Relaxed structures from a DFT study of interstitial H in amorphous Ga-Zn oxide (Ga:Zn = 5:1)

They can include metastable forms and reference structures, such as a clean host or a free molecule. Learned potentials proposed many of the starting structures, and made any amorphous part.

A periodic cell (Ga60HO102Zn12, charge -1), relaxed in HSE06:
175
Lattice="12.78 0 0 0 12.78 0 0 0 12.78" pbc="T T T"
O 12.072 0.108 0.047
Zn 9.374 3.991 0.19
O 12.41 5.412 0.161
O 7.199 5.173 0.316
Ga 9.962 8.715 0.282
Ga 1.35 6.247 0.358
H 2.785 6.999 0.433
O 1.928 4.429 0.601
O 10.774 10.411 0.597
O 4.92 2.196 0.745
Ga 7.134 9.251 0.675
O 8.222 2.423 0.77
O 10.961 2.759 0.852
Ga 0.088 3.584 0.866
O 8.383 7.903 0.938
O 0.707 9.52 0.896
O 2.238 12.613 0.932
Zn 4.574 4.176 1.417
Ga 8.017 12.377 1.358
Ga 0.533 0.194 1.479
Zn 3.996 0.567 1.54
O 9.77 5.4 1.487
Ga 8.148 6.199 1.496
Ga 4.479 7.493 1.51
Ga 6.573 2.246 1.578
O 11.014 8.274 1.814
O 7.747 10.627 1.835
O 6.031 8.394 2.076
O 9.506 0.279 2.172
O 0.747 1.924 2.243
Ga 9.686 2.153 2.174
O 0.985 6.776 2.181
Ga 1.455 8.578 2.248
Ga 11.71 10.005 2.244
O 6.709 0.548 2.265
O 4.413 5.889 2.3
Zn 11.135 6.446 2.299
O 3.293 8.765 2.258
O 12.353 11.901 2.634
O 12.623 4.359 2.658
O 5.985 3.507 2.752
O 4.5 12.01 2.956
O 3.763 1.874 3.242
O 7.344 6.199 3.154
O 8.697 3.324 3.347
Ga 1.33 5.363 3.292
O 0.301 9.284 3.477
Ga 8.522 10.415 3.484
O 10.312 10.659 3.473
Ga 10.808 12.523 3.527
O 10.961 1.717 3.592
Ga 2.019 1.929 3.648
Ga 12.246 2.96 3.848
Ga 6.718 7.912 3.772
O 2.744 4.371 3.885
Ga 7.091 4.522 3.865
Ga 5.967 12.726 3.926
Ga 3.83 9.004 4.03
O 8.411 8.696 4.1
Zn 4.187 5.771 4.262
O 10.751 6.617 4.279
Ga 3.303 11.993 4.338
O 7.465 11.653 4.439
O 1.79 0.257 4.526
Ga 4.852 2.761 4.459
O 5.523 9.341 4.555
O 3.201 7.406 4.66
O 2.691 10.296 4.676
O 6.348 1.625 4.793
O 0.964 2.77 4.905
Ga 9.411 3.55 5.009
O 5.483 4.457 4.991
O 0.801 5.618 5.048
Ga 9.842 7.996 5.081
Ga 0.938 9.798 5.099
O 11.188 3.906 5.185
Ga 11.806 5.622 5.367
O 10.447 12.472 5.41
O 8.137 4.803 5.475
O 6.274 7.211 5.481
O 4.595 12.593 5.497
Ga 2.073 4.186 5.741
O 0.136 11.186 5.911
O 3.663 2.606 6.019
O 11.184 8.915 5.963
O 9.049 2.155 6.131
Ga 0.844 0.056 6.17
O 1.117 8.325 6.229
Ga 7.577 11.404 6.25
Ga 7.254 1.656 6.43
Ga 5.636 8.828 6.411
Zn 10.953 10.838 6.431
O 3.284 5.465 6.499
Ga 7.447 6.195 6.478
Ga 2.676 7.228 6.506
Ga 10.464 1.044 6.601
O 8.904 7.383 6.599
O 8.947 10.285 6.625
Ga 3.909 0.934 6.809
O 12.348 1.32 6.823
Zn 4.959 4.396 7.01
O 6.104 10.566 6.973
O 11.783 6.248 7.096
Ga 12.324 8.023 7.105
O 3.962 8.485 7.094
O 2.273 0.104 7.324
O 7.27 0.059 7.305
O 6.269 2.787 7.392
O 1.32 4.029 7.456
Ga 8.485 8.861 7.684
O 6.296 5.702 7.839
Ga 0.06 2.73 7.956
O 6.748 8.336 7.982
O 11.723 11.377 8.314
O 4.559 0.308 8.434
O 9.943 0.911 8.351
O 11.223 3.559 8.409
Ga 5.773 11.648 8.461
Ga 11.164 5.375 8.593
O 2.096 7.436 8.567
Ga 3.278 9.036 8.739
O 1.841 10.308 8.705
O 12.122 8.567 8.823
Ga 2.588 3.729 8.908
O 4.414 3.757 8.898
Ga 2.882 11.977 8.932
Ga 5.965 7.066 9.047
O 1.398 2.309 9.146
O 9.639 6.314 9.056
Ga 6.208 3.033 9.186
Ga 0.083 10.235 9.163
O 4.268 10.664 9.188
Zn 9.652 2.621 9.311
O 9.152 9.328 9.296
O 8.011 3.736 9.418
Ga 11.015 12.666 9.395
O 4.56 8.009 9.848
Zn 10.485 8.063 9.816
Ga 1.259 6.541 9.9
O 12.275 5.879 9.972
O 6.964 11.398 9.968
Ga 8.477 5.349 10.132
O 12.193 0.919 10.311
O 2.199 4.97 10.277
O 6.868 6.275 10.49
Ga 8.616 10.602 10.525
O 2.094 12.581 10.491
O 6.322 1.983 10.662
O 10.163 11.669 10.734
Ga 1.274 1.462 10.779
O 12.761 10.333 11.043
O 9.777 1.966 11.144
O 2.916 2.37 11.28
O 9.81 4.939 11.355
O 1.075 7.41 11.535
Ga 4.541 8.886 11.485
Zn 7.967 1.59 11.627
Zn 4.674 1.679 11.609
Ga 11.312 5.99 11.629
Ga 6.149 11.692 11.645
O 10.746 7.731 11.677
O 2.922 9.741 11.7
Ga 2.854 4.094 11.803
Ga 11.406 1.677 11.961
Ga 5.904 5.836 12.043
Ga 1.163 9.204 11.964
Ga 11.486 11.338 12.031
O 0.275 2.567 12.064
O 8.496 9.675 12.065
Zn 2.868 11.73 12.083
O 4.644 12.548 12.092
O 4.549 4.642 12.22
O 5.817 9.967 12.28
O 7.62 12.557 12.373
O 5.066 7.434 12.522
